Relaxed structures: P21/c XeF4(11-1) on P63/mmc MoSe2(0001)

2 cells of XeF4(11-1) on 9 of MoSe2(0001), with [011] along [5-4-10]; the film is strained by +3.6% and −2.8% in the plane and −1.0% along its normal. The learned potential PET-MAD placed the film on the substrate, for up to three pairs of terminations. DFT then relaxed up to 6 Å on each side of the interface, with the rest of the substrate held and the rest of the film rigid, and the same atoms of each slab alone.

The interface (80 F, 36 Mo, 72 Se and 20 Xe atoms), relaxed in r2SCAN+rVV10:
208
Lattice="-1.655 8.5995 0 -9.9299 0 0 0 0 57.6" pbc="T T F"
Se -8.27 0.955 7.238
Se -4.96 0.955 7.238
Se -1.65 0.955 7.238
Se -9.925 3.822 7.238
Se -6.615 3.822 7.238
Se -3.305 3.822 7.238
Se -8.27 6.688 7.238
Se -4.96 6.688 7.238
Se -1.65 6.688 7.238
Mo -9.927 1.91 8.892
Mo -6.617 1.91 8.892
Mo -3.307 1.91 8.892
Mo -8.272 4.777 8.892
Mo -4.962 4.777 8.892
Mo -1.652 4.777 8.892
Mo -9.927 7.643 8.892
Mo -6.617 7.643 8.892
Mo -3.307 7.643 8.892
Se -8.273 0.954 10.541
Se -4.963 0.954 10.541
Se -1.653 0.954 10.541
Se -9.928 3.82 10.541
Se -6.617 3.82 10.541
Se -3.308 3.82 10.541
Se -8.273 6.687 10.541
Se -4.963 6.687 10.541
Se -1.653 6.687 10.541
Se -9.93 1.911 13.826
Se -6.62 1.911 13.826
Se -3.31 1.911 13.826
Se -8.275 4.777 13.826
Se -4.965 4.777 13.826
Se -1.655 4.777 13.826
Se -9.93 7.644 13.826
Se -6.62 7.644 13.826
Se -3.31 7.644 13.826
Mo -8.275 0.956 15.485
Mo -4.965 0.956 15.485
Mo -1.655 0.956 15.485
Mo -9.93 3.822 15.485
Mo -6.62 3.822 15.485
Mo -3.31 3.822 15.485
Mo -8.275 6.689 15.485
Mo -4.965 6.689 15.485
Mo -1.655 6.689 15.485
Se -9.93 1.911 17.145
Se -6.62 1.911 17.145
Se -3.31 1.911 17.145
Se -8.275 4.777 17.145
Se -4.965 4.777 17.145
Se -1.655 4.777 17.145
Se -9.93 7.644 17.145
Se -6.62 7.644 17.145
Se -3.31 7.644 17.145
Se -8.275 0.956 20.389
Se -4.965 0.956 20.389
Se -1.655 0.956 20.389
Se -9.93 3.822 20.389
Se -6.62 3.822 20.389
Se -3.31 3.822 20.389
Se -8.275 6.689 20.389
Se -4.965 6.689 20.389
Se -1.655 6.689 20.389
Mo -9.93 1.911 22.048
Mo -6.62 1.911 22.048
Mo -3.31 1.911 22.048
Mo -8.275 4.777 22.048
Mo -4.965 4.777 22.048
Mo -1.655 4.777 22.048
Mo -9.93 7.644 22.048
Mo -6.62 7.644 22.048
Mo -3.31 7.644 22.048
Se -8.275 0.956 23.708
Se -4.965 0.956 23.708
Se -1.655 0.956 23.708
Se -9.93 3.822 23.708
Se -6.62 3.822 23.708
Se -3.31 3.822 23.708
Se -8.275 6.689 23.708
Se -4.965 6.689 23.708
Se -1.655 6.689 23.708
Se -9.966 1.884 26.911
Se -6.659 1.889 26.922
Se -3.352 1.884 26.914
Se -5.011 4.746 26.918
Se -1.697 4.748 26.909
Se -8.313 4.752 26.92
Se -9.963 7.625 26.915
Se -6.659 7.618 26.916
Se -3.35 7.613 26.906
Mo -8.315 0.935 28.575
Mo -5.004 0.927 28.574
Mo -1.693 0.925 28.562
Mo -9.977 3.793 28.568
Mo -6.662 3.794 28.582
Mo -3.351 3.795 28.571
Mo -8.314 6.666 28.574
Mo -5.006 6.657 28.568
Mo -1.691 6.659 28.56
Se -9.98 1.882 30.224
Se -6.656 1.882 30.235
Se -3.342 1.881 30.222
Se -8.331 4.753 30.219
Se -5.003 4.75 30.233
Se -1.697 4.755 30.226
Se -9.973 7.624 30.224
Se -6.653 7.616 30.231
Se -3.344 7.607 30.201
F -1.653 0.464 32.819
F -6.902 4.302 32.827
F -8.548 2.112 33.068
F -4.629 6.637 33.103
F -9.744 6.271 33.286
F -4.179 2.137 33.399
F -1.653 3.41 33.374
F -7.342 7.632 33.603
Xe -3.426 3.805 34.118
Xe -9.196 7.954 34.142
Xe -8.167 3.686 34.183
Xe -4.226 8.159 34.281
F -11.057 8.323 34.651
F -5.181 4.241 34.866
F -2.732 5.491 34.853
F -6.947 1.032 34.977
F -7.775 5.32 35.215
F -2.069 1.139 35.345
F -9.404 3.015 35.563
F -5.131 7.308 35.812
F -4.514 1.469 36.236
F -10.26 5.776 36.261
F -1.87 3.541 36.878
F -7.657 7.816 36.906
F -6.7 3.395 37.044
F -2.554 7.718 37.001
F -8.474 0.537 37.312
F -4.308 4.832 37.414
Xe -5.374 0.813 37.868
Xe -0.406 0.82 37.851
Xe -6.191 5.111 37.87
Xe -1.23 5.118 37.869
F -2.297 1.03 38.357
F -8.089 5.33 38.357
F -9.764 2.524 38.658
F -5.627 6.824 38.658
F -4.677 2.408 38.802
F -10.47 6.708 38.802
F -6.297 0.134 39.463
F -2.16 4.434 39.463
F -7.186 2.834 39.854
F -3.048 7.134 39.854
F -8.821 0.559 40.504
F -4.684 4.859 40.504
F -3.725 0.45 40.647
F -9.517 4.75 40.647
F -1.271 1.94 40.964
F -7.064 6.24 40.964
Xe -8.129 2.16 41.449
Xe -3.171 2.168 41.449
Xe -8.964 6.468 41.449
Xe -3.992 6.46 41.449
F -5.071 2.394 41.944
F -10.863 6.694 41.944
F -2.608 3.888 42.245
F -8.401 8.188 42.245
F -7.451 3.772 42.388
F -3.314 8.072 42.388
F -9.071 1.498 43.05
F -4.934 5.797 43.05
F -9.96 4.198 43.441
F -5.822 8.498 43.441
F -1.665 1.923 44.091
F -7.457 6.223 44.091
F -6.498 1.814 44.233
F -2.361 6.114 44.233
F -4.045 3.304 44.551
F -9.838 7.604 44.551
Xe -0.972 3.518 45.045
Xe -6.764 7.818 45.045
Xe -5.942 3.532 45.058
Xe -1.805 7.832 45.058
F -7.831 3.792 45.57
F -3.693 8.092 45.57
F -9.542 0.938 45.907
F -5.404 5.238 45.907
F -4.498 0.817 46.054
F -10.291 5.117 46.054
F -1.883 2.845 46.662
F -7.675 7.144 46.662
F -7.018 1.406 47.293
F -2.881 5.705 47.293
F -4.311 3.287 47.77
F -10.104 7.587 47.77
F -9.312 3.207 47.93
F -5.175 7.506 47.93
F -1.079 0.32 48.165
F -6.872 4.62 48.165
Xe -7.968 0.598 48.828
Xe -2.936 0.597 48.772
Xe -8.729 4.896 48.772
Xe -3.831 4.897 48.828
F -4.794 0.823 49.408
F -10.586 5.123 49.408
F -2.34 2.267 49.657
F -8.132 6.567 49.657
F -7.556 2.184 49.941
F -3.418 6.484 49.941
F -4.769 4.117 50.364
F -10.562 8.416 50.364

The strained slab of P21/c XeF4(11-1) alone (80 F and 20 Xe atoms), relaxed in r2SCAN+rVV10:
100
Lattice="-1.655 8.5995 0 -9.9299 0 0 0 0 32" pbc="T T F"
F -1.653 0.169 7.147
F -7.445 4.47 7.145
F -8.814 2.176 7.633
F -4.678 6.472 7.634
F -4.022 2.076 7.843
F -9.821 6.377 7.846
F -1.596 3.457 8.126
F -7.392 7.758 8.123
Xe -3.444 3.745 8.701
Xe -8.358 3.753 8.704
Xe -9.239 8.046 8.7
Xe -4.223 8.049 8.705
F -5.299 4.079 9.246
F -11.094 8.379 9.243
F -6.998 1.133 9.522
F -2.857 5.43 9.525
F -2.051 1.067 9.714
F -7.844 5.373 9.71
F -9.308 2.998 10.259
F -5.173 7.293 10.259
F -4.529 1.467 10.792
F -10.32 5.767 10.792
F -1.899 3.535 11.432
F -7.691 7.835 11.432
F -2.602 7.723 11.55
F -6.736 3.421 11.551
F -8.513 0.527 11.869
F -4.374 4.825 11.87
Xe -5.404 0.817 12.417
Xe -0.445 0.823 12.394
Xe -6.236 5.121 12.397
Xe -1.269 5.119 12.416
F -2.335 1.033 12.907
F -8.127 5.333 12.907
F -9.802 2.528 13.208
F -5.665 6.828 13.208
F -4.715 2.411 13.352
F -10.508 6.711 13.352
F -6.335 0.137 14.014
F -2.198 4.437 14.014
F -7.224 2.838 14.404
F -3.086 7.137 14.404
F -8.859 0.562 15.055
F -4.722 4.862 15.055
F -3.763 0.454 15.197
F -9.555 4.754 15.197
F -1.309 1.944 15.514
F -7.102 6.244 15.514
Xe -8.167 2.163 15.999
Xe -3.209 2.171 15.999
Xe -9.002 6.471 15.999
Xe -4.03 6.463 15.999
F -5.109 2.397 16.494
F -10.901 6.697 16.494
F -2.646 3.892 16.795
F -8.439 8.191 16.795
F -7.489 3.775 16.939
F -3.352 8.075 16.939
F -9.109 1.501 17.6
F -4.972 5.801 17.6
F -9.998 4.202 17.991
F -5.86 8.501 17.991
F -1.703 1.926 18.641
F -7.495 6.226 18.641
F -6.537 1.818 18.783
F -2.399 6.118 18.783
F -4.083 3.308 19.101
F -9.876 7.608 19.101
Xe -5.98 3.535 19.608
Xe -1.01 3.522 19.596
Xe -6.803 7.822 19.596
Xe -1.843 7.835 19.608
F -7.869 3.796 20.12
F -3.731 8.095 20.12
F -9.58 0.942 20.457
F -5.442 5.242 20.457
F -4.537 0.82 20.604
F -10.329 5.12 20.604
F -1.921 2.848 21.212
F -7.713 7.148 21.212
F -7.056 1.409 21.843
F -2.919 5.709 21.843
F -4.349 3.291 22.32
F -10.142 7.59 22.32
F -9.351 3.21 22.48
F -5.213 7.51 22.48
F -1.117 0.323 22.715
F -6.91 4.623 22.715
Xe -2.974 0.6 23.322
Xe -8.767 4.9 23.322
Xe -8.006 0.601 23.378
Xe -3.869 4.901 23.378
F -4.832 0.826 23.958
F -10.625 5.126 23.958
F -2.378 2.27 24.207
F -8.17 6.57 24.207
F -7.594 2.188 24.491
F -3.456 6.488 24.491
F -4.807 4.12 24.914
F -10.6 8.42 24.914
